Relaxed surfaces of Y10N12Hf (I4mm)

Miller indices refer to the conventional cell with roughly a = 3.4 Å, c = 115.0 Å. A slab's termination, or an adsorbate's site, needn't be the most stable one. Unless it was free, the lattice is the bulk crystal's, which may come from another functional.

A (001) slab (2 Hf, 24 N and 20 Y atoms), relaxed in r2SCAN with the first 38 atoms held:
46
Lattice="3.4231 0 0 0 3.4231 0 0 0 70.2404" pbc="T T F"
Y 0 0 12.573
N 1.712 1.712 12.696
Y 1.712 1.712 15.05
N 0 0 15.175
Y 0 0 17.515
N 1.712 1.712 17.646
Y 1.712 1.712 20.017
N 0 0 20.207
Hf 0 0 22.391
N 1.712 1.712 22.39
N 0 0 24.581
Y 1.712 1.712 24.76
N 1.712 1.712 27.145
Y 0 0 27.24
N 0 0 29.612
Y 1.712 1.712 29.682
Y 0 0 32.132
N 1.712 1.712 32.089
N 0 0 34.558
Y 1.712 1.712 34.583
Y 0 0 37.035
N 1.712 1.712 37.026
N 0 0 39.493
Y 1.712 1.712 39.488
Y 0 0 41.941
N 1.712 1.712 41.96
N 0 0 44.429
Y 1.712 1.712 44.393
Y 0 0 46.845
N 1.712 1.712 46.9
Y 1.712 1.712 49.299
N 0 0 49.377
Y 0 0 51.746
N 1.712 1.712 51.846
Y 1.712 1.712 54.23
N 0 0 54.389
Hf 0 0 56.606
N 1.712 1.712 56.614
Y 0 0 7.76
N 1.712 1.712 7.806
N 0 0 10.15
Y 1.712 1.712 10.15
N 0 0 58.738
Y 1.712 1.712 58.949
N 1.712 1.712 61.519
N 1.712 1.712 62.627

A (110) slab (10 Hf, 120 N and 100 Y atoms), relaxed in r2SCAN:
230
Lattice="4.841 0 0 -2.4205 57.4631 0 0 0 24.982" pbc="T T F"
Y 2.42 22.05 7.65
Y 0 24.492 7.644
Y 2.42 26.927 7.644
Y 0 29.365 7.644
Y 2.42 31.803 7.644
Y 0 34.24 7.644
Y 2.42 36.677 7.644
Y 0 39.113 7.643
Y 2.42 41.558 7.648
N 0 2.636 7.727
Y 2.42 2.57 7.702
Y 0 5.006 7.67
N 2.42 5.156 7.703
Y 2.42 7.478 7.657
N 0 7.622 7.691
Y 0 9.927 7.665
N 2.42 10.086 7.708
Y 2.42 12.458 7.718
N 0 12.669 7.749
N 0 16.921 7.74
Y 2.42 17.117 7.715
N 2.42 19.509 7.693
Y 0 19.625 7.664
N 0 21.964 7.674
N 2.42 24.439 7.676
N 0 26.895 7.679
N 2.42 29.351 7.681
N 0 31.805 7.681
N 2.42 34.259 7.68
N 0 36.717 7.678
N 2.42 39.176 7.675
N 0 41.653 7.675
Y 0 43.996 7.667
N 2.42 44.115 7.705
Y 2.42 46.506 7.734
Y 0 0.2 7.804
N 2.42 0.341 7.825
N 0 46.675 7.77
N 2.42 53.797 7.818
N 2.42 54.916 7.811
N 0 50.884 7.887
Y 2.42 51.114 7.872
Hf 0 14.79 8.038
N 2.42 14.79 7.998
N 2.42 48.854 8.024
Hf 0 48.832 8.096
N 0 5.099 10.022
Y 0 7.477 10.043
N 2.42 7.56 10.019
Y 2.42 9.928 10.048
N 0 10.004 10.024
N 0 19.575 10.015
N 2.42 22.018 10.007
Y 0 22.052 10.042
N 0 24.467 10.007
Y 2.42 24.483 10.038
Y 0 26.923 10.038
N 2.42 26.913 10.01
N 0 29.358 10.011
Y 2.42 29.363 10.038
Y 0 31.804 10.038
N 2.42 31.803 10.011
N 0 34.249 10.011
Y 2.42 34.244 10.038
Y 0 36.684 10.038
N 2.42 36.694 10.009
N 0 39.141 10.006
Y 2.42 39.12 10.038
Y 0 41.548 10.04
N 2.42 41.591 10.009
N 0 44.038 10.024
Y 2.42 0.049 10.092
N 0 0.241 10.06
Y 0 2.57 10.101
N 2.42 2.648 10.063
Y 2.42 5.02 10.057
Y 0 12.359 10.122
N 2.42 12.538 10.083
N 0 14.788 10.142
N 2.42 17.046 10.078
Y 0 17.212 10.124
Y 2.42 19.621 10.05
Y 2.42 43.974 10.05
Y 0 46.389 10.136
N 2.42 46.573 10.094
N 2.42 51.008 10.127
Hf 2.42 14.793 10.182
N 0 48.846 10.188
Hf 2.42 48.839 10.236
Y 0 51.355 10.167
N 0 53.82 10.196
N 0 54.95 10.193
Y 0 0.023 12.491
N 2.42 0.253 12.491
Y 2.42 2.54 12.491
N 0 2.644 12.491
Y 0 5.023 12.491
N 2.42 5.135 12.491
Y 2.42 7.48 12.491
N 0 7.568 12.491
Y 0 9.902 12.491
N 2.42 10.006 12.491
Y 2.42 12.388 12.491
N 0 12.557 12.491
Hf 0 14.792 12.491
N 2.42 14.787 12.491
N 0 17.031 12.491
Y 2.42 17.187 12.491
Y 0 19.646 12.491
N 2.42 19.585 12.491
N 0 22.018 12.491
Y 2.42 22.052 12.491
Y 0 24.487 12.491
N 2.42 24.468 12.491
N 0 26.911 12.491
Y 2.42 26.923 12.491
Y 0 29.363 12.491
N 2.42 29.357 12.491
N 0 31.803 12.491
Y 2.42 31.804 12.491
Y 0 34.245 12.491
N 2.42 34.248 12.491
N 0 36.694 12.491
Y 2.42 36.684 12.491
Y 0 39.117 12.491
N 2.42 39.138 12.491
Y 2.42 41.544 12.491
N 0 41.589 12.491
Y 0 43.943 12.491
N 2.42 44.034 12.491
Y 2.42 46.408 12.491
N 0 46.58 12.491
Hf 0 48.857 12.491
N 2.42 48.858 12.491
N 0 50.985 12.491
Y 2.42 51.316 12.491
N 2.42 53.796 12.491
N 2.42 54.929 12.491
Hf 2.42 48.839 14.746
N 0 14.788 14.84
Hf 2.42 14.793 14.8
Y 0 46.389 14.846
N 0 48.846 14.794
Y 0 51.355 14.815
N 0 53.82 14.786
N 0 54.95 14.789
Y 2.42 0.049 14.89
N 0 0.241 14.922
Y 0 2.57 14.881
N 2.42 2.648 14.919
Y 2.42 5.02 14.925
Y 0 7.477 14.939
Y 2.42 9.928 14.934
Y 0 12.359 14.86
N 2.42 12.538 14.899
N 2.42 17.046 14.904
Y 0 17.212 14.858
Y 2.42 19.621 14.932
Y 0 22.052 14.94
Y 2.42 24.483 14.944
Y 0 26.923 14.944
Y 2.42 29.363 14.944
Y 0 31.804 14.944
Y 2.42 34.244 14.944
Y 0 36.684 14.944
Y 2.42 39.12 14.944
Y 0 41.548 14.942
Y 2.42 43.974 14.932
N 2.42 46.573 14.888
N 2.42 51.008 14.855
N 0 5.099 14.96
N 2.42 7.56 14.963
N 0 10.004 14.958
N 0 19.575 14.967
N 2.42 22.018 14.975
N 0 24.467 14.975
N 2.42 26.913 14.972
N 0 29.358 14.971
N 2.42 31.803 14.971
N 0 34.249 14.971
N 2.42 36.694 14.973
N 0 39.141 14.976
N 2.42 41.591 14.973
N 0 44.038 14.958
Hf 0 14.79 16.944
Hf 0 48.832 16.886
N 2.42 14.79 16.984
N 2.42 48.854 16.958
N 0 50.884 17.095
Y 2.42 51.114 17.11
Y 0 0.2 17.178
N 2.42 0.341 17.157
N 0 12.669 17.233
N 0 16.921 17.242
Y 2.42 46.506 17.248
N 0 46.675 17.212
N 2.42 53.797 17.164
N 2.42 54.916 17.171
N 0 2.636 17.255
Y 2.42 2.57 17.28
Y 0 5.006 17.312
N 2.42 5.156 17.279
Y 2.42 7.478 17.325
N 0 7.622 17.291
Y 0 9.927 17.317
N 2.42 10.086 17.274
Y 2.42 12.458 17.264
Y 2.42 17.117 17.267
N 2.42 19.509 17.289
Y 0 19.625 17.318
N 0 21.964 17.308
Y 2.42 22.05 17.332
N 2.42 24.439 17.306
Y 0 24.492 17.338
N 0 26.895 17.303
Y 2.42 26.927 17.338
Y 0 29.365 17.338
N 2.42 29.351 17.301
N 0 31.805 17.301
Y 2.42 31.803 17.338
Y 0 34.24 17.338
N 2.42 34.259 17.302
N 0 36.717 17.304
Y 2.42 36.677 17.338
Y 0 39.113 17.339
N 2.42 39.176 17.307
Y 2.42 41.558 17.334
N 0 41.653 17.307
Y 0 43.996 17.315
N 2.42 44.115 17.277

A (112) slab (10 Hf, 120 N and 100 Y atoms), relaxed in r2SCAN with the first 84 atoms held:
230
Lattice="4.841 0 0 0 57.514 0 0 0 27.2866" pbc="T T F"
N 0 29.035 11.458
Y 2.42 29.043 11.458
Y 0 31.494 11.562
N 2.42 31.5 11.562
Y 2.42 33.945 11.665
N 0 33.965 11.666
Y 0 36.396 11.768
N 2.42 36.432 11.77
Y 2.42 38.846 11.871
N 0 38.9 11.874
Y 0 41.297 11.975
N 2.42 41.375 11.978
Y 2.42 43.742 12.078
N 0 43.841 12.082
Y 0 46.224 12.182
N 2.42 46.383 12.189
N 0 48.606 12.282
Hf 2.42 48.598 12.282
N 2.42 50.71 12.371
Y 0 50.959 12.382
N 0 53.455 12.487
N 0 54.577 12.534
Y 0 57.097 12.64
N 2.42 57.262 12.647
Y 2.42 2.04 12.744
N 0 2.132 12.747
Y 0 4.501 12.847
N 2.42 4.625 12.853
Y 2.42 6.976 12.952
N 0 7.101 12.957
Y 0 9.439 13.055
N 2.42 9.57 13.061
Y 2.42 11.939 13.161
N 0 12.129 13.169
Hf 0 14.311 13.261
N 2.42 14.31 13.26
N 0 16.499 13.353
Y 2.42 16.678 13.36
N 2.42 19.06 13.461
Y 0 19.156 13.465
N 0 21.526 13.564
Y 2.42 21.595 13.567
Y 0 24.043 13.67
N 2.42 24.001 13.669
N 0 26.468 13.773
Y 2.42 26.492 13.774
Y 0 28.942 13.877
N 2.42 28.933 13.876
N 0 31.398 13.98
Y 2.42 31.392 13.98
Y 0 33.843 14.083
N 2.42 33.863 14.084
N 0 36.33 14.188
Y 2.42 36.294 14.186
Y 0 38.744 14.29
N 2.42 38.798 14.292
Y 2.42 41.195 14.393
N 0 41.273 14.396
Y 0 43.64 14.496
N 2.42 43.74 14.5
Y 2.42 46.122 14.6
N 0 46.281 14.607
Hf 0 48.496 14.7
N 2.42 48.504 14.701
N 0 50.608 14.789
Y 2.42 50.857 14.8
N 2.42 53.353 14.905
N 2.42 54.475 14.952
Y 2.42 56.995 15.058
N 0 57.16 15.065
Y 0 1.938 15.162
N 2.42 2.03 15.166
Y 2.42 4.399 15.266
N 0 4.523 15.271
Y 0 6.874 15.37
N 2.42 6.999 15.375
Y 2.42 9.337 15.474
N 0 9.468 15.479
Y 0 11.837 15.579
N 2.42 12.027 15.587
N 0 14.208 15.679
Hf 2.42 14.209 15.679
N 2.42 16.398 15.771
Y 0 16.576 15.779
N 0 53.745 7.768
N 0 54.848 7.788
Y 0 0.002 7.93
N 2.42 0.106 7.963
Y 2.42 2.341 7.953
N 0 2.395 7.981
Y 0 4.768 8.034
N 2.42 4.896 8.073
Y 2.42 7.225 8.133
N 0 7.353 8.17
Y 0 9.664 8.243
N 2.42 9.815 8.29
Y 2.42 12.189 8.395
N 0 12.396 8.439
N 0 16.649 8.612
Y 2.42 16.85 8.59
N 2.42 19.247 8.675
Y 0 19.371 8.651
Y 2.42 21.802 8.744
Hf 0 14.507 8.812
N 2.42 14.509 8.769
N 0 21.714 8.761
Y 0 24.255 8.844
N 2.42 24.203 8.87
N 0 26.678 8.984
Y 2.42 26.703 8.955
Y 0 29.149 9.072
N 2.42 29.148 9.104
N 0 31.607 9.213
Y 2.42 31.596 9.178
Y 0 34.048 9.282
N 2.42 34.072 9.317
N 0 36.539 9.42
Y 2.42 36.5 9.386
Y 0 38.95 9.491
N 2.42 39.007 9.523
Y 2.42 41.403 9.596
N 0 41.484 9.623
Y 0 43.838 9.706
N 2.42 43.94 9.732
Y 2.42 46.32 9.796
N 0 46.48 9.828
N 2.42 48.67 10.12
N 0 50.696 10.081
Y 2.42 50.972 10.08
Hf 0 48.651 10.168
N 2.42 53.509 10.155
N 2.42 54.634 10.222
Y 2.42 57.213 10.221
N 0 57.4 10.186
Y 0 2.209 10.35
N 2.42 2.278 10.32
N 0 4.728 10.386
Y 2.42 4.653 10.419
Y 0 7.111 10.519
N 2.42 7.189 10.494
N 0 9.639 10.596
Y 2.42 9.565 10.625
Y 0 11.991 10.792
N 2.42 12.171 10.761
N 0 14.413 10.919
Hf 2.42 14.416 10.946
N 2.42 16.671 10.947
Y 0 16.837 10.997
N 0 19.208 10.994
Y 2.42 19.253 11.033
Y 0 21.694 11.131
N 2.42 21.664 11.093
N 0 24.125 11.196
Y 2.42 24.138 11.229
Y 0 26.589 11.34
N 2.42 26.583 11.307
N 0 18.974 15.939
Y 2.42 19.035 15.896
N 2.42 21.44 16.039
Y 0 21.482 16.004
N 0 23.908 16.144
Y 2.42 23.931 16.114
Y 0 26.384 16.221
N 2.42 26.371 16.247
Y 2.42 28.837 16.328
N 0 28.83 16.358
Y 0 31.29 16.432
N 2.42 31.288 16.462
Y 2.42 33.742 16.535
N 0 33.747 16.566
Y 0 36.194 16.636
N 2.42 36.205 16.669
Y 2.42 38.644 16.737
N 0 38.665 16.774
Y 0 41.085 16.832
N 2.42 41.128 16.875
Y 2.42 43.519 16.924
Y 0 45.933 16.948
N 0 43.582 16.967
N 2.42 46.116 17.006
N 0 48.381 16.991
Hf 2.42 48.362 16.955
Y 0 50.862 17.121
N 2.42 50.534 17.187
N 0 53.332 17.157
N 0 54.463 17.203
Y 0 57.009 17.34
N 2.42 57.194 17.338
Y 2.42 1.889 17.549
N 0 1.977 17.512
Y 0 4.332 17.643
N 2.42 4.483 17.615
Y 2.42 6.801 17.749
N 0 6.94 17.724
Y 0 9.245 17.844
N 2.42 9.398 17.823
Hf 0 14.12 17.794
N 2.42 14.116 17.839
N 0 11.975 17.948
Y 2.42 11.762 17.964
N 0 16.241 18.137
Y 2.42 16.45 18.17
N 2.42 18.826 18.249
Y 0 18.961 18.28
N 0 21.296 18.366
Y 2.42 21.391 18.391
Y 0 23.841 18.5
N 2.42 23.78 18.468
N 0 26.25 18.572
Y 2.42 26.288 18.607
Y 0 28.738 18.714
N 2.42 28.721 18.679
N 0 31.19 18.784
Y 2.42 31.188 18.818
Y 0 33.637 18.921
N 2.42 33.659 18.888
N 0 36.13 18.993
Y 2.42 36.085 19.023
Y 0 38.53 19.125
N 2.42 38.6 19.097
Hf 0 48.256 19.089
Y 2.42 40.98 19.222
N 0 41.083 19.202
N 2.42 48.284 19.18
Y 0 43.416 19.31
N 2.42 43.552 19.283
N 0 46.111 19.331
Y 2.42 45.919 19.359
N 0 50.305 19.417
Y 2.42 50.455 19.433

A (112) slab (10 Hf, 120 N and 100 Y atoms), relaxed in r2SCAN with the first 84 atoms held:
230
Lattice="4.841 0 0 0 57.514 0 0 0 27.2856" pbc="T T F"
Y 2.42 34.149 11.511
N 0 34.169 11.512
Y 0 36.6 11.615
N 2.42 36.635 11.616
Y 2.42 39.049 11.718
N 0 39.104 11.72
Y 0 41.5 11.821
N 2.42 41.579 11.824
Y 2.42 43.946 11.924
N 0 44.045 11.928
Y 0 46.427 12.029
N 2.42 46.587 12.035
N 0 48.809 12.129
Hf 2.42 48.802 12.129
N 2.42 50.914 12.218
Y 0 51.163 12.228
N 0 53.658 12.333
N 0 54.78 12.381
Y 0 57.301 12.487
N 2.42 57.465 12.494
Y 2.42 2.244 12.59
N 0 2.336 12.594
Y 0 4.705 12.694
N 2.42 4.829 12.699
Y 2.42 7.18 12.798
N 0 7.305 12.803
Y 0 9.643 12.902
N 2.42 9.773 12.907
Y 2.42 12.143 13.007
N 0 12.333 13.015
Hf 0 14.515 13.107
N 2.42 14.513 13.107
N 0 16.703 13.199
Y 2.42 16.882 13.207
N 2.42 19.264 13.307
Y 0 19.36 13.311
N 0 21.73 13.411
Y 2.42 21.799 13.414
Y 0 24.247 13.517
N 2.42 24.204 13.515
N 0 26.671 13.619
Y 2.42 26.695 13.62
Y 0 29.145 13.723
N 2.42 29.137 13.723
N 0 31.602 13.827
Y 2.42 31.596 13.827
Y 0 34.047 13.93
N 2.42 34.067 13.931
N 0 36.533 14.035
Y 2.42 36.498 14.033
Y 0 38.947 14.136
N 2.42 39.002 14.139
Y 2.42 41.398 14.24
N 0 41.477 14.243
Y 0 43.844 14.343
N 2.42 43.943 14.347
Y 2.42 46.325 14.447
N 0 46.485 14.454
Hf 0 48.7 14.547
N 2.42 48.707 14.547
N 0 50.812 14.636
Y 2.42 51.061 14.647
N 2.42 53.557 14.752
N 2.42 54.679 14.799
Y 2.42 57.199 14.905
N 0 57.363 14.912
Y 0 2.142 15.009
N 2.42 2.234 15.012
Y 2.42 4.603 15.112
N 0 4.727 15.117
Y 0 7.078 15.216
N 2.42 7.203 15.222
Y 2.42 9.541 15.32
N 0 9.672 15.326
Y 0 12.041 15.426
N 2.42 12.231 15.434
N 0 14.411 15.525
Hf 2.42 14.413 15.525
N 2.42 16.601 15.618
Y 0 16.78 15.625
N 0 19.162 15.726
Y 2.42 19.258 15.73
N 2.42 21.628 15.829
Y 0 21.697 15.832
Y 0 0.269 7.758
N 2.42 0.318 7.794
N 0 2.589 7.822
Y 2.42 2.567 7.801
Y 0 4.992 7.884
N 2.42 5.094 7.918
Y 2.42 7.437 7.982
N 0 7.546 8.015
Y 0 9.87 8.092
N 2.42 10.009 8.135
Y 2.42 12.391 8.242
N 0 12.592 8.285
Y 2.42 17.05 8.435
N 0 16.847 8.457
N 2.42 19.445 8.518
Y 0 19.573 8.493
N 2.42 14.708 8.614
N 0 21.913 8.603
Y 2.42 22.006 8.585
Hf 0 14.707 8.658
N 2.42 24.402 8.712
Y 0 24.458 8.685
N 0 26.873 8.82
Y 2.42 26.904 8.789
N 2.42 29.346 8.927
Y 0 29.355 8.895
N 0 31.821 9.041
Y 2.42 31.807 9.006
Y 0 34.256 9.124
N 2.42 34.287 9.16
Y 2.42 36.704 9.232
N 0 36.749 9.267
Y 0 39.154 9.337
N 2.42 39.216 9.37
Y 2.42 41.606 9.442
N 0 41.691 9.47
Y 0 44.041 9.551
N 2.42 44.146 9.579
Y 2.42 46.524 9.643
N 0 46.685 9.674
N 0 50.902 9.916
Y 2.42 51.168 9.94
N 0 0.105 10.011
Hf 0 48.854 10.015
N 2.42 48.873 9.966
N 2.42 53.71 10.118
Y 2.42 57.434 10.058
Y 0 2.422 10.206
N 2.42 2.486 10.162
N 0 4.934 10.228
N 2.42 54.834 10.166
Y 2.42 4.867 10.269
N 2.42 7.391 10.339
Y 0 7.323 10.37
N 0 9.839 10.441
Y 2.42 9.773 10.474
Y 0 12.195 10.64
N 2.42 12.369 10.607
N 0 14.616 10.765
Hf 2.42 14.618 10.792
N 2.42 16.873 10.793
Y 0 17.039 10.842
N 0 19.41 10.833
Y 2.42 19.457 10.876
N 2.42 21.866 10.931
Y 0 21.898 10.973
N 0 24.328 11.039
Y 2.42 24.343 11.071
N 2.42 26.788 11.146
Y 0 26.795 11.175
N 0 29.247 11.252
Y 2.42 29.247 11.279
Y 0 31.698 11.391
N 2.42 31.706 11.361
N 0 24.11 15.984
Y 2.42 24.14 15.951
Y 0 26.589 16.064
N 2.42 26.572 16.091
N 0 29.032 16.196
Y 2.42 29.042 16.17
Y 0 31.495 16.275
N 2.42 31.492 16.301
Y 2.42 33.948 16.38
N 0 33.95 16.412
Y 0 36.398 16.483
N 2.42 36.409 16.516
Y 2.42 38.848 16.584
N 0 38.869 16.62
Y 0 41.289 16.68
N 2.42 41.332 16.719
Y 2.42 43.724 16.773
N 0 43.786 16.811
Y 0 46.137 16.799
N 2.42 46.315 16.846
N 0 48.585 16.84
Hf 2.42 48.575 16.814
N 2.42 50.736 17.008
Y 0 51.083 16.977
N 0 53.53 17.086
N 0 54.662 17.159
Y 0 57.197 17.198
N 2.42 57.404 17.17
Y 2.42 2.088 17.396
N 0 2.186 17.36
Y 0 4.532 17.492
N 2.42 4.691 17.46
Y 2.42 7.004 17.596
N 0 7.148 17.57
Hf 0 14.326 17.641
Y 0 9.448 17.691
N 2.42 9.608 17.67
N 2.42 14.324 17.686
Y 2.42 11.967 17.811
N 0 12.185 17.795
N 0 16.454 17.979
Y 2.42 16.658 18.009
N 2.42 19.042 18.079
Y 0 19.164 18.102
N 0 21.494 18.19
Y 2.42 21.59 18.217
Y 0 24.043 18.338
N 2.42 23.973 18.303
N 0 26.448 18.415
Y 2.42 26.492 18.449
N 2.42 28.92 18.52
Y 0 28.943 18.556
N 0 31.389 18.626
Y 2.42 31.392 18.661
N 2.42 33.858 18.733
Y 0 33.842 18.767
N 0 36.33 18.839
Y 2.42 36.29 18.87
N 2.42 38.801 18.943
Hf 0 48.471 18.937
Y 0 38.736 18.972
N 0 41.285 19.047
N 2.42 48.482 19.01
Y 2.42 41.188 19.07
N 2.42 43.748 19.125
Y 0 43.627 19.159
Y 2.42 46.133 19.206
N 0 46.3 19.174
N 0 50.5 19.253
Y 2.42 50.722 19.267
N 2.42 53.342 19.254
N 2.42 54.452 19.292

A (114) slab (10 Hf, 120 N and 100 Y atoms), relaxed in r2SCAN with the first 112 atoms held:
230
Lattice="4.841 0 0 2.4205 57.6666 0 0 0 29.56" pbc="T T F"
N 2.42 21.672 11.906
Y 4.841 21.741 11.911
N 4.841 50.881 11.937
Y 2.42 51.129 11.958
N 4.841 24.14 12.114
Y 2.42 24.183 12.117
N 2.42 53.618 12.168
N 2.42 26.601 12.321
Y 4.841 26.625 12.323
N 2.42 54.737 12.262
Y 2.42 29.068 12.529
N 4.841 29.06 12.528
Y 2.42 57.251 12.474
N 4.841 57.415 12.488
Y 2.42 2.034 12.68
N 4.841 2.126 12.688
N 2.42 31.518 12.735
Y 4.841 31.513 12.735
Y 4.841 4.489 12.887
N 2.42 4.613 12.898
Y 2.42 33.957 12.941
N 4.841 33.977 12.942
Y 2.42 6.958 13.095
N 4.841 7.083 13.106
N 2.42 36.437 13.149
Y 4.841 36.401 13.146
Y 4.841 9.414 13.302
N 2.42 9.544 13.313
Y 2.42 38.844 13.352
N 4.841 38.899 13.357
Y 2.42 11.908 13.512
N 4.841 12.097 13.528
Y 4.841 41.289 13.558
N 2.42 41.367 13.565
N 2.42 14.272 13.711
Hf 4.841 14.273 13.711
Y 2.42 43.728 13.764
N 4.841 43.827 13.772
N 4.841 16.456 13.895
Y 2.42 16.634 13.91
Y 4.841 46.203 13.972
N 2.42 46.362 13.986
N 2.42 19.01 14.11
Y 4.841 19.105 14.118
Hf 2.42 48.571 14.172
N 4.841 48.579 14.172
Y 2.42 21.538 14.323
N 4.841 21.469 14.318
N 2.42 50.678 14.349
Y 4.841 50.926 14.37
N 2.42 23.937 14.526
Y 4.841 23.979 14.529
N 4.841 53.415 14.58
Y 2.42 26.422 14.735
N 4.841 26.397 14.733
N 4.841 54.534 14.674
N 2.42 28.857 14.94
Y 4.841 28.865 14.941
Y 4.841 57.048 14.886
N 2.42 57.212 14.9
Y 4.841 1.831 15.092
N 2.42 1.923 15.1
Y 2.42 31.309 15.147
N 4.841 31.315 15.147
Y 2.42 4.286 15.299
N 4.841 4.41 15.31
N 2.42 33.773 15.354
Y 4.841 33.754 15.353
Y 4.841 6.755 15.507
N 2.42 6.879 15.518
Y 2.42 36.198 15.558
N 4.841 36.234 15.561
Y 2.42 9.211 15.714
N 4.841 9.341 15.725
Y 4.841 38.641 15.764
N 2.42 38.696 15.769
Y 4.841 11.705 15.924
N 2.42 11.894 15.94
Y 2.42 41.086 15.97
N 4.841 41.164 15.977
Hf 2.42 14.07 16.123
N 4.841 14.069 16.123
Y 4.841 43.525 16.176
N 2.42 43.624 16.184
N 2.42 16.253 16.307
Y 4.841 16.43 16.322
Y 2.42 46 16.384
N 4.841 46.159 16.398
N 4.841 18.807 16.522
Y 2.42 18.902 16.53
N 2.42 48.375 16.584
Hf 4.841 48.368 16.584
N 2.42 21.266 16.73
Y 4.841 21.335 16.735
N 4.841 50.474 16.761
Y 2.42 50.722 16.782
N 4.841 23.734 16.937
Y 2.42 23.776 16.941
N 2.42 53.212 16.992
N 2.42 26.194 17.145
Y 4.841 26.218 17.147
N 2.42 54.331 17.086
Y 2.42 56.844 17.298
N 4.841 57.008 17.312
Y 2.42 28.662 17.353
N 4.841 28.653 17.352
Y 2.42 1.628 17.504
N 4.841 1.72 17.512
N 2.42 31.112 17.559
Y 4.841 31.106 17.559
Y 4.841 4.083 17.711
N 2.42 4.206 17.721
N 2.42 0.339 7.794
Y 4.841 0.294 7.751
Y 2.42 2.595 7.878
N 4.841 2.596 7.917
Y 4.841 5.007 8.091
N 2.42 5.077 8.131
Y 2.42 7.435 8.296
N 4.841 7.517 8.329
Y 4.841 9.851 8.509
N 2.42 9.969 8.552
Y 2.42 12.355 8.762
N 4.841 12.547 8.81
N 2.42 14.654 9.228
N 4.841 16.798 9.164
Y 2.42 17 9.153
Hf 4.841 14.65 9.273
N 2.42 19.4 9.341
Y 4.841 19.519 9.326
Y 2.42 21.937 9.538
N 4.841 21.861 9.547
Y 4.841 24.382 9.741
N 2.42 24.33 9.766
Y 2.42 26.824 9.947
N 4.841 0.017 9.999
N 4.841 26.792 9.975
Y 4.841 57.61 10.041
N 2.42 29.255 10.183
Y 4.841 29.269 10.152
Y 4.841 2.346 10.297
N 2.42 2.351 10.251
N 4.841 4.812 10.429
Y 2.42 31.714 10.359
N 4.841 31.717 10.391
Y 2.42 4.778 10.469
N 2.42 7.26 10.645
N 2.42 34.18 10.598
Y 4.841 34.159 10.565
Y 4.841 7.218 10.679
N 4.841 9.707 10.85
Y 2.42 36.605 10.772
N 4.841 36.644 10.805
Y 2.42 9.655 10.886
Y 4.841 39.048 10.979
N 2.42 39.109 11.011
N 2.42 12.229 11.121
Y 4.841 12.061 11.151
Y 2.42 41.497 11.186
N 4.841 41.588 11.216
Hf 2.42 14.469 11.402
N 4.841 14.47 11.374
Y 4.841 43.927 11.397
N 2.42 44.043 11.427
N 2.42 16.722 11.498
Y 4.841 16.885 11.555
N 4.841 19.25 11.649
Y 2.42 46.434 11.594
N 4.841 46.622 11.635
Y 2.42 19.296 11.701
N 2.42 48.777 11.997
Hf 4.841 48.771 12.046
Y 2.42 33.554 17.784
N 4.841 33.554 17.82
Y 2.42 6.556 17.889
N 4.841 6.71 17.866
N 2.42 36.004 18.033
Y 4.841 35.996 17.999
Y 4.841 9.008 18.079
N 2.42 9.168 18.067
Hf 4.841 13.893 18.233
Y 2.42 38.438 18.205
N 4.841 38.456 18.242
Y 2.42 11.527 18.304
N 4.841 11.749 18.298
N 2.42 13.89 18.279
N 2.42 40.911 18.445
Y 4.841 40.872 18.404
Y 2.42 43.301 18.599
N 4.841 43.358 18.64
N 4.841 16.009 18.66
Y 2.42 16.209 18.699
Y 4.841 45.708 18.725
N 2.42 45.876 18.783
Hf 2.42 48.136 18.843
N 2.42 18.592 18.869
Y 4.841 18.71 18.897
N 4.841 48.151 18.873
N 4.841 21.043 19.08
Y 2.42 21.132 19.109
N 2.42 50.276 19.139
Y 4.841 50.603 19.105
N 4.841 53.091 19.215
N 2.42 23.517 19.283
Y 4.841 23.579 19.317
N 4.841 54.197 19.361
Y 2.42 26.02 19.524
N 4.841 25.976 19.488
N 2.42 28.437 19.694
Y 4.841 28.464 19.731
Y 2.42 30.904 19.94
N 4.841 30.889 19.907
N 2.42 33.348 20.131
Y 4.841 33.341 20.163
N 4.841 35.819 20.349
Y 2.42 35.785 20.378
Y 4.841 38.224 20.586
N 2.42 38.284 20.56
Y 2.42 40.669 20.787
N 4.841 40.762 20.768
Y 4.841 43.098 20.977
N 2.42 43.218 20.952
Hf 4.841 47.941 20.967
N 2.42 47.951 21.045
Y 2.42 45.596 21.13
N 4.841 45.771 21.106
N 4.841 49.971 21.35
Y 2.42 50.168 21.387
N 2.42 52.811 21.436
N 2.42 53.918 21.4
